Relaxed crystal structures

Pd6Cu7 (P63/mmc), relaxed in r2SCAN:
{"group": "P6_3/mmc", "cell": {"a": 4.767, "c": 17.282}, "sites": [["Pd", "2b", 0, 0, 0.25], ["Pd", "2c", "1/3", "2/3", 0.25], ["Pd", "4f", "1/3", "2/3", 0.5195], ["Pd", "4f", "1/3", "2/3", 0.6766], ["Cu", "2a", 0, 0, 0], ["Cu", "12k", 0.1676, 0.3352, 0.1157]]}

VPd4Cu3 (Im-3m), relaxed in r2SCAN:
{"group": "Im-3m", "cell": {"a": 6.014}, "sites": [["V", "2a", 0, 0, 0], ["Cu", "6b", 0, 0.5, 0.5], ["Pd", "8c", 0.25, 0.25, 0.25]]}

TiPd4Cu3 (Im-3m), relaxed in r2SCAN:
{"group": "Im-3m", "cell": {"a": 6.027}, "sites": [["Ti", "2a", 0, 0, 0], ["Cu", "6b", 0, 0.5, 0.5], ["Pd", "8c", 0.25, 0.25, 0.25]]}

CoPd3Cu4 (Im-3m), relaxed in r2SCAN:
{"group": "Im-3m", "cell": {"a": 5.911}, "sites": [["Co", "2a", 0, 0, 0], ["Pd", "6b", 0, 0.5, 0.5], ["Cu", "8c", 0.25, 0.25, 0.25]]}

NiPd4Cu3 (Im-3m), relaxed in r2SCAN:
{"group": "Im-3m", "cell": {"a": 5.96}, "sites": [["Ni", "2a", 0, 0, 0], ["Cu", "6b", 0, 0.5, 0.5], ["Pd", "8c", 0.25, 0.25, 0.25]]}

NiPd2Cu5 (I4/mmm), relaxed in r2SCAN:
{"group": "I4/mmm", "cell": {"a": 5.195, "c": 7.257}, "sites": [["Ni", "2a", 0, 0, 0], ["Cu", "2b", 0, 0, 0.5], ["Pd", "4c", 0, 0.5, 0], ["Cu", "8f", 0.25, 0.25, 0.25]]}

NiPd6Cu7 (R-3), relaxed in r2SCAN:
{"group": "R-3", "cell": {"a": 11.068, "c": 5.134}, "sites": [["Ni", "3a", 0, 0, 0], ["Cu", "3b", 0, 0, 0.5], ["Pd", "18f", 0.2393, 0.1927, 0.3397], ["Cu", "18f", 0.2298, 0.1846, 0.8416]]}

NiPd3Cu2 (P-3m1), relaxed in PBEsol:
{"group": "P-3m1", "cell": {"a": 4.175, "c": 5.121}, "sites": [["Ni", "1a", 0, 0, 0], ["Cu", "2d", "1/3", "2/3", 0.6665], ["Pd", "1b", 0, 0, 0.5], ["Pd", "2d", "1/3", "2/3", 0.1638]]}

NiPd3Cu2 (Cmmm), relaxed in PBEsol:
{"group": "Cmmm", "cell": {"a": 4.204, "b": 12.602, "c": 2.917}, "sites": [["Ni", "2a", 0, 0, 0], ["Cu", "4i", 0, 0.3323, 0], ["Pd", "2c", 0.5, 0, 0.5], ["Pd", "4j", 0, 0.1646, 0.5]]}

Ni3Pd5Cu4 (P4/mmm), relaxed in PBEsol:
{"group": "P4/mmm", "cell": {"a": 2.928, "c": 17.526}, "sites": [["Ni", "1a", 0, 0, 0], ["Ni", "2h", 0.5, 0.5, 0.069], ["Pd", "2g", 0, 0, 0.1551], ["Cu", "2h", 0.5, 0.5, 0.2417], ["Pd", "2g", 0, 0, 0.3275], ["Cu", "2h", 0.5, 0.5, 0.4139], ["Pd", "1b", 0, 0, 0.5]]}

NiPd3Cu2 (P4/mmm), relaxed in PBEsol:
{"group": "P4/mmm", "cell": {"a": 2.718, "c": 10.474}, "sites": [["Ni", "1a", 0, 0, 0], ["Pd", "2h", 0.5, 0.5, 0.1631], ["Cu", "2g", 0, 0, 0.3323], ["Pd", "1d", 0.5, 0.5, 0.5]]}

NiPd2Cu2Au (P4/mmm), relaxed in r2SCAN:
{"group": "P4/mmm", "cell": {"a": 2.782, "c": 10.518}, "sites": [["Ni", "1a", 0, 0, 0], ["Pd", "2h", 0.5, 0.5, 0.1594], ["Cu", "2g", 0, 0, 0.3243], ["Au", "1d", 0.5, 0.5, 0.5]]}

Ni2Pd5Cu4Au (P4/mmm), relaxed in r2SCAN:
{"group": "P4/mmm", "cell": {"a": 3.936, "c": 10.344}, "sites": [["Ni", "2f", 0, 0.5, 0], ["Pd", "2g", 0, 0, 0.1611], ["Pd", "2h", 0.5, 0.5, 0.1617], ["Cu", "4i", 0, 0.5, 0.3287], ["Au", "1b", 0, 0, 0.5], ["Pd", "1d", 0.5, 0.5, 0.5]]}

Ni2Pd5Cu4Au (P4/mmm), relaxed in PBEsol:
{"group": "P4/mmm", "cell": {"a": 3.877, "c": 10.443}, "sites": [["Ni", "2f", 0, 0.5, 0], ["Pd", "2g", 0, 0, 0.161], ["Pd", "2h", 0.5, 0.5, 0.1616], ["Cu", "4i", 0, 0.5, 0.3287], ["Au", "1b", 0, 0, 0.5], ["Pd", "1d", 0.5, 0.5, 0.5]]}

Ni2Pd5Cu4Au (P-3m1), relaxed in r2SCAN:
{"group": "P-3m1", "cell": {"a": 4.232, "c": 10.365}, "sites": [["Au", "1a", 0, 0, 0], ["Cu", "2d", "1/3", "2/3", 0.0873], ["Pd", "2d", "1/3", "2/3", 0.8316], ["Cu", "2c", 0, 0, 0.2525], ["Pd", "2d", "1/3", "2/3", 0.3382], ["Ni", "2d", "1/3", "2/3", 0.5847], ["Pd", "1b", 0, 0, 0.5]]}

Ni2Pd5Cu4Au (Pmma), relaxed in r2SCAN:
{"group": "Pmma", "cell": {"a": 3.949, "b": 3.943, "c": 20.531}, "sites": [["Ni", "2f", 0.25, 0.5, 0.0329], ["Ni", "2e", 0.25, 0, 0.9672], ["Pd", "2e", 0.25, 0, 0.115], ["Pd", "2f", 0.25, 0.5, 0.8852], ["Cu", "2f", 0.25, 0.5, 0.1984], ["Cu", "2e", 0.25, 0, 0.8016], ["Pd", "2e", 0.25, 0, 0.2809], ["Pd", "2f", 0.25, 0.5, 0.719], ["Cu", "2f", 0.25, 0.5, 0.3638], ["Cu", "2e", 0.25, 0, 0.636], ["Au", "2e", 0.25, 0, 0.4493], ["Pd", "2f", 0.25, 0.5, 0.5508]]}
